Relaxed structures from a DFT study of PH adsorbed on Si-terminated IrSi(011) (axes b < a < c)

They can include metastable forms and reference structures, such as a clean host or a free molecule. Learned potentials proposed many of the starting structures, and made any amorphous part.

A slab (HIr48PSi48), relaxed in rev-vdW-DF2 with the first 48 atoms held:
98
Lattice="13.176 0 0 -5.5698 11.9409 0 0 0 22.5" pbc="T T F"
Si 6.923 2.416 6
Si -0.296 2.818 6
Si 2.237 5.401 6
Si 8.194 5.803 6
Si -2.449 8.386 6
Si 3.507 8.788 6
Si 6.04 11.371 6
Si -1.179 11.774 6
Ir 0.398 0.6 6.788
Ir 4.62 2.107 6.788
Ir 8.888 3.585 6.788
Ir -0.066 5.092 6.788
Ir 4.201 6.571 6.788
Ir 8.423 8.078 6.788
Ir -0.485 9.556 6.788
Ir 3.737 11.063 6.788
Ir 6.696 0.194 7.05
Ir 10.963 1.672 7.05
Ir 2.009 3.179 7.05
Ir 6.277 4.657 7.05
Ir -2.677 6.164 7.05
Ir 1.59 7.643 7.05
Ir 5.812 9.15 7.05
Ir -3.096 10.628 7.05
Si 2.703 0.961 7.837
Si 8.66 1.364 7.837
Si 11.193 3.947 7.837
Si 3.973 4.349 7.837
Si 6.506 6.932 7.837
Si -0.713 7.334 7.837
Si 1.82 9.917 7.837
Si 7.777 10.319 7.837
Si 12.434 0.724 8.916
Si 5.215 1.126 8.916
Si 7.747 3.709 8.916
Si 0.528 4.111 8.916
Si 3.061 6.694 8.916
Si 9.018 7.096 8.916
Si -1.625 9.68 8.916
Si 4.331 10.082 8.916
Ir 10.131 0.415 9.704
Ir 1.222 1.894 9.704
Ir 5.444 3.401 9.704
Ir 9.712 4.879 9.704
Ir 0.758 6.386 9.704
Ir 5.025 7.864 9.704
Ir -3.929 9.371 9.704
Ir 0.339 10.849 9.704
Ir 7.528 1.501 9.916
Ir -1.377 2.978 9.919
Ir 2.843 4.495 9.92
Ir 7.11 5.952 9.914
Ir -1.844 7.48 9.915
Ir 2.421 8.956 9.919
Ir 6.648 10.468 9.914
Ir -2.257 11.933 9.917
Si 3.518 2.278 10.744
Si -1.177 5.262 10.741
Si 7.342 8.232 10.711
Si -4.542 11.607 10.735
Si 9.501 2.654 10.754
Si 4.841 5.619 10.758
Si 0.128 8.623 10.753
Si 2.652 11.209 10.788
Si 3.869 8.082 11.809
Si 0.115 2.158 11.883
Si 6.152 2.514 11.89
Si 8.573 5.139 11.9
Si 1.44 5.481 11.877
Si -3.257 8.469 11.889
Si -0.763 11.095 11.886
Si 5.231 11.496 11.855
Ir 5.898 9.28 12.464
Ir 6.899 0.261 12.575
Ir 10.983 1.852 12.61
Ir 2.171 3.271 12.6
Ir -2.545 6.27 12.579
Ir 1.595 7.82 12.589
Ir -3.078 10.802 12.594
Ir 6.281 4.842 12.654
Ir 4.214 1.338 12.79
Ir 8.38 2.878 12.824
Ir -0.5 4.341 12.805
Ir 3.675 5.872 12.772
Ir 7.922 7.331 12.809
Ir -1.004 8.855 12.82
Ir 7.485 11.836 12.779
Ir 3.345 10.279 13.091
Si 1.863 1.053 13.4
Si 4.414 3.625 13.428
Si 10.347 4.059 13.415
Si -0.286 6.617 13.429
Si 8.198 9.599 13.394
Si 0.981 10.009 13.444
Si 9.113 0.668 13.484
Si 5.608 7.057 13.573
P 4.74 9.028 14.576
H 5.591 9.752 15.477

A slab (HIr48PSi48), relaxed in rev-vdW-DF2 with the first 48 atoms held:
98
Lattice="13.176 0 0 -5.5698 11.9409 0 0 0 22.5" pbc="T T F"
Si 6.923 2.416 6
Si -0.296 2.818 6
Si 2.237 5.401 6
Si 8.194 5.803 6
Si -2.449 8.386 6
Si 3.507 8.788 6
Si 6.04 11.371 6
Si -1.179 11.774 6
Ir 0.398 0.6 6.788
Ir 4.62 2.107 6.788
Ir 8.888 3.585 6.788
Ir -0.066 5.092 6.788
Ir 4.201 6.571 6.788
Ir 8.423 8.078 6.788
Ir -0.485 9.556 6.788
Ir 3.737 11.063 6.788
Ir 6.696 0.194 7.05
Ir 10.963 1.672 7.05
Ir 2.009 3.179 7.05
Ir 6.277 4.657 7.05
Ir -2.677 6.164 7.05
Ir 1.59 7.643 7.05
Ir 5.812 9.15 7.05
Ir -3.096 10.628 7.05
Si 2.703 0.961 7.837
Si 8.66 1.364 7.837
Si 11.193 3.947 7.837
Si 3.973 4.349 7.837
Si 6.506 6.932 7.837
Si -0.713 7.334 7.837
Si 1.82 9.917 7.837
Si 7.777 10.319 7.837
Si 12.434 0.724 8.916
Si 5.215 1.126 8.916
Si 7.747 3.709 8.916
Si 0.528 4.111 8.916
Si 3.061 6.694 8.916
Si 9.018 7.096 8.916
Si -1.625 9.68 8.916
Si 4.331 10.082 8.916
Ir 10.131 0.415 9.704
Ir 1.222 1.894 9.704
Ir 5.444 3.401 9.704
Ir 9.712 4.879 9.704
Ir 0.758 6.386 9.704
Ir 5.025 7.864 9.704
Ir -3.929 9.371 9.704
Ir 0.339 10.849 9.704
Ir 7.52 1.501 9.92
Ir -1.385 2.967 9.912
Ir 2.839 4.49 9.911
Ir 7.11 5.957 9.913
Ir -1.848 7.474 9.917
Ir 2.427 8.944 9.914
Ir 6.641 10.456 9.907
Ir -2.264 11.931 9.916
Si 3.51 2.273 10.737
Si -1.173 5.249 10.731
Si 7.319 8.238 10.732
Si 0.135 8.616 10.741
Si 2.655 11.227 10.724
Si -4.561 11.606 10.742
Si 9.5 2.652 10.772
Si 4.824 5.633 10.753
Si 6.134 2.512 11.836
Si 0.097 2.13 11.872
Si 8.583 5.075 11.883
Si 1.45 5.478 11.879
Si 3.91 8.097 11.88
Si -3.237 8.457 11.879
Si -0.803 11.097 11.869
Si 5.248 11.455 11.859
Ir 6.797 0.27 12.59
Ir 10.97 1.83 12.609
Ir 2.151 3.265 12.576
Ir 6.285 4.835 12.617
Ir -2.543 6.225 12.57
Ir 1.604 7.808 12.599
Ir 5.958 9.238 12.57
Ir -3.091 10.8 12.591
Ir 4.19 1.36 12.807
Ir -0.496 4.319 12.794
Ir 3.681 5.865 12.809
Ir 7.999 7.304 12.788
Ir -0.999 8.849 12.801
Ir 3.314 10.312 12.778
Ir 7.484 11.833 12.806
Ir 8.365 2.854 12.886
Si 1.855 1.055 13.414
Si 4.403 3.631 13.413
Si 10.366 4.016 13.439
Si -0.287 6.598 13.402
Si 5.665 7.028 13.419
Si 8.209 9.584 13.408
Si 0.999 9.976 13.398
Si 9.273 0.556 13.666
H 7.39 2.669 14.504
P 7.386 1.135 14.752

A slab (HIr48PSi48), relaxed in rev-vdW-DF2 with the first 48 atoms held:
98
Lattice="13.176 0 0 -5.5698 11.9409 0 0 0 22.5" pbc="T T F"
Si 6.923 2.416 6
Si -0.296 2.818 6
Si 2.237 5.401 6
Si 8.194 5.803 6
Si -2.449 8.386 6
Si 3.507 8.788 6
Si 6.04 11.371 6
Si -1.179 11.774 6
Ir 0.398 0.6 6.788
Ir 4.62 2.107 6.788
Ir 8.888 3.585 6.788
Ir -0.066 5.092 6.788
Ir 4.201 6.571 6.788
Ir 8.423 8.078 6.788
Ir -0.485 9.556 6.788
Ir 3.737 11.063 6.788
Ir 6.696 0.194 7.05
Ir 10.963 1.672 7.05
Ir 2.009 3.179 7.05
Ir 6.277 4.657 7.05
Ir -2.677 6.164 7.05
Ir 1.59 7.643 7.05
Ir 5.812 9.15 7.05
Ir -3.096 10.628 7.05
Si 2.703 0.961 7.837
Si 8.66 1.364 7.837
Si 11.193 3.947 7.837
Si 3.973 4.349 7.837
Si 6.506 6.932 7.837
Si -0.713 7.334 7.837
Si 1.82 9.917 7.837
Si 7.777 10.319 7.837
Si 12.434 0.724 8.916
Si 5.215 1.126 8.916
Si 7.747 3.709 8.916
Si 0.528 4.111 8.916
Si 3.061 6.694 8.916
Si 9.018 7.096 8.916
Si -1.625 9.68 8.916
Si 4.331 10.082 8.916
Ir 10.131 0.415 9.704
Ir 1.222 1.894 9.704
Ir 5.444 3.401 9.704
Ir 9.712 4.879 9.704
Ir 0.758 6.386 9.704
Ir 5.025 7.864 9.704
Ir -3.929 9.371 9.704
Ir 0.339 10.849 9.704
Ir 7.524 1.506 9.915
Ir -1.381 2.969 9.907
Ir 2.844 4.495 9.917
Ir 2.426 8.941 9.916
Ir 6.642 10.468 9.909
Ir -2.26 11.934 9.916
Ir 7.128 5.998 9.96
Ir -1.852 7.456 9.963
Si 3.511 2.278 10.739
Si 9.508 2.65 10.739
Si -1.16 5.243 10.72
Si 7.321 8.274 10.728
Si 2.631 11.229 10.739
Si -4.553 11.615 10.749
Si 4.829 5.632 10.757
Si 0.143 8.62 10.752
Si 0.103 2.164 11.882
Si 6.132 2.51 11.882
Si 8.622 5.134 11.873
Si 1.447 5.504 11.876
Si 3.915 8.105 11.877
Si -3.219 8.465 11.864
Si -0.773 11.104 11.882
Si 5.26 11.444 11.882
Ir 6.853 0.293 12.582
Ir 10.984 1.842 12.591
Ir 2.147 3.286 12.582
Ir 6.299 4.827 12.617
Ir 1.622 7.834 12.619
Ir 5.982 9.213 12.569
Ir -3.082 10.803 12.6
Ir 4.189 1.351 12.796
Ir 8.38 2.881 12.798
Ir -0.517 4.375 12.805
Ir 3.681 5.861 12.809
Ir -0.988 8.865 12.801
Ir 3.321 10.299 12.795
Ir 7.491 11.847 12.807
Ir -2.58 6.304 12.882
Ir 7.981 7.284 12.921
Si 9.104 0.637 13.412
Si 1.861 1.069 13.411
Si 4.41 3.628 13.419
Si 10.357 3.994 13.426
Si -0.231 6.633 13.443
Si 8.206 9.627 13.404
Si 0.981 10.028 13.419
Si 5.635 7.017 13.451
P 9.391 6.973 14.784
H -3.233 8.293 15.046

A slab (HIr48PSi48), relaxed in rev-vdW-DF2 with the first 48 atoms held:
98
Lattice="13.176 0 0 -5.5698 11.9409 0 0 0 22.5" pbc="T T F"
Si 6.923 2.416 6
Si -0.296 2.818 6
Si 2.237 5.401 6
Si 8.194 5.803 6
Si -2.449 8.386 6
Si 3.507 8.788 6
Si 6.04 11.371 6
Si -1.179 11.774 6
Ir 0.398 0.6 6.788
Ir 4.62 2.107 6.788
Ir 8.888 3.585 6.788
Ir -0.066 5.092 6.788
Ir 4.201 6.571 6.788
Ir 8.423 8.078 6.788
Ir -0.485 9.556 6.788
Ir 3.737 11.063 6.788
Ir 6.696 0.194 7.05
Ir 10.963 1.672 7.05
Ir 2.009 3.179 7.05
Ir 6.277 4.657 7.05
Ir -2.677 6.164 7.05
Ir 1.59 7.643 7.05
Ir 5.812 9.15 7.05
Ir -3.096 10.628 7.05
Si 2.703 0.961 7.837
Si 8.66 1.364 7.837
Si 11.193 3.947 7.837
Si 3.973 4.349 7.837
Si 6.506 6.932 7.837
Si -0.713 7.334 7.837
Si 1.82 9.917 7.837
Si 7.777 10.319 7.837
Si 12.434 0.724 8.916
Si 5.215 1.126 8.916
Si 7.747 3.709 8.916
Si 0.528 4.111 8.916
Si 3.061 6.694 8.916
Si 9.018 7.096 8.916
Si -1.625 9.68 8.916
Si 4.331 10.082 8.916
Ir 10.131 0.415 9.704
Ir 1.222 1.894 9.704
Ir 5.444 3.401 9.704
Ir 9.712 4.879 9.704
Ir 0.758 6.386 9.704
Ir 5.025 7.864 9.704
Ir -3.929 9.371 9.704
Ir 0.339 10.849 9.704
Ir 7.522 1.502 9.908
Ir -1.378 2.971 9.91
Ir 2.835 4.487 9.902
Ir 7.109 5.959 9.912
Ir -1.85 7.471 9.911
Ir 2.424 8.942 9.91
Ir -2.249 11.935 9.9
Ir 6.669 10.498 9.975
Si 3.51 2.275 10.737
Si 9.497 2.653 10.741
Si -1.173 5.253 10.731
Si 4.816 5.629 10.746
Si 7.323 8.234 10.738
Si 0.131 8.617 10.736
Si 2.617 11.222 10.733
Si -4.518 11.631 10.728
Si 0.122 2.086 11.886
Si 6.132 2.489 11.882
Si 8.584 5.112 11.882
Si 1.448 5.457 11.88
Si 3.887 8.084 11.884
Si -3.248 8.443 11.881
Si -0.798 11.065 11.875
Si 5.174 11.408 11.859
Ir -3.128 10.807 12.532
Ir 6.83 0.266 12.568
Ir 10.952 1.818 12.567
Ir 2.162 3.24 12.561
Ir 6.282 4.819 12.595
Ir -2.525 6.231 12.576
Ir 1.586 7.797 12.585
Ir 5.943 9.19 12.559
Ir 4.197 1.309 12.776
Ir 8.363 2.867 12.806
Ir -0.492 4.291 12.777
Ir 3.674 5.842 12.803
Ir 7.999 7.297 12.801
Ir -1.018 8.829 12.788
Ir 3.284 10.275 12.799
Ir 7.362 11.767 12.762
Si 9.064 0.624 13.421
Si 4.399 3.597 13.414
Si 10.349 4.021 13.393
Si -0.282 6.577 13.411
Si 5.65 7.005 13.418
Si 8.214 9.576 13.424
Si 0.95 9.994 13.414
Si 1.934 1.025 13.575
P 0.241 0.648 14.988
H -0.215 2.016 14.965

A slab (HIr48PSi48), relaxed in rev-vdW-DF2 with the first 48 atoms held:
98
Lattice="13.176 0 0 -5.5698 11.9409 0 0 0 22.5" pbc="T T F"
Si 6.923 2.416 6
Si -0.296 2.818 6
Si 2.237 5.401 6
Si 8.194 5.803 6
Si -2.449 8.386 6
Si 3.507 8.788 6
Si 6.04 11.371 6
Si -1.179 11.774 6
Ir 0.398 0.6 6.788
Ir 4.62 2.107 6.788
Ir 8.888 3.585 6.788
Ir -0.066 5.092 6.788
Ir 4.201 6.571 6.788
Ir 8.423 8.078 6.788
Ir -0.485 9.556 6.788
Ir 3.737 11.063 6.788
Ir 6.696 0.194 7.05
Ir 10.963 1.672 7.05
Ir 2.009 3.179 7.05
Ir 6.277 4.657 7.05
Ir -2.677 6.164 7.05
Ir 1.59 7.643 7.05
Ir 5.812 9.15 7.05
Ir -3.096 10.628 7.05
Si 2.703 0.961 7.837
Si 8.66 1.364 7.837
Si 11.193 3.947 7.837
Si 3.973 4.349 7.837
Si 6.506 6.932 7.837
Si -0.713 7.334 7.837
Si 1.82 9.917 7.837
Si 7.777 10.319 7.837
Si 12.434 0.724 8.916
Si 5.215 1.126 8.916
Si 7.747 3.709 8.916
Si 0.528 4.111 8.916
Si 3.061 6.694 8.916
Si 9.018 7.096 8.916
Si -1.625 9.68 8.916
Si 4.331 10.082 8.916
Ir 10.131 0.415 9.704
Ir 1.222 1.894 9.704
Ir 5.444 3.401 9.704
Ir 9.712 4.879 9.704
Ir 0.758 6.386 9.704
Ir 5.025 7.864 9.704
Ir -3.929 9.371 9.704
Ir 0.339 10.849 9.704
Ir 7.532 1.51 9.922
Ir -1.377 2.981 9.914
Ir 2.839 4.489 9.911
Ir -1.845 7.476 9.913
Ir 2.432 8.96 9.921
Ir 6.638 10.463 9.915
Ir -2.257 11.934 9.915
Ir 7.109 5.962 9.969
Si 3.51 2.277 10.734
Si -1.166 5.261 10.749
Si 4.813 5.642 10.739
Si 7.312 8.262 10.747
Si 0.14 8.625 10.746
Si -4.549 11.61 10.747
Si 9.489 2.665 10.759
Si 2.62 11.237 10.766
Si 0.11 2.161 11.88
Si 6.186 2.522 11.853
Si 8.633 5.144 11.882
Si 1.49 5.507 11.886
Si 3.943 8.133 11.88
Si -3.214 8.498 11.883
Si -0.746 11.111 11.88
Si 5.259 11.478 11.883
Ir 6.86 0.312 12.622
Ir 10.949 1.895 12.563
Ir 2.168 3.286 12.596
Ir -2.502 6.278 12.595
Ir 1.645 7.838 12.598
Ir 5.98 9.279 12.617
Ir -3.062 10.832 12.603
Ir 4.212 1.362 12.778
Ir -0.463 4.353 12.814
Ir 6.378 4.826 12.762
Ir 3.745 5.871 12.823
Ir 8.019 7.339 12.79
Ir -0.974 8.868 12.811
Ir 3.328 10.318 12.828
Ir 7.494 11.864 12.801
Ir 8.398 2.909 13.087
Si 1.872 1.078 13.411
Si 4.41 3.622 13.408
Si -0.239 6.638 13.415
Si 5.682 7.083 13.433
Si 8.239 9.619 13.412
Si 0.995 10.03 13.431
Si 9.111 0.648 13.451
Si 10.418 4.086 13.45
P 7.034 3.774 14.787
H 5.969 2.777 14.977
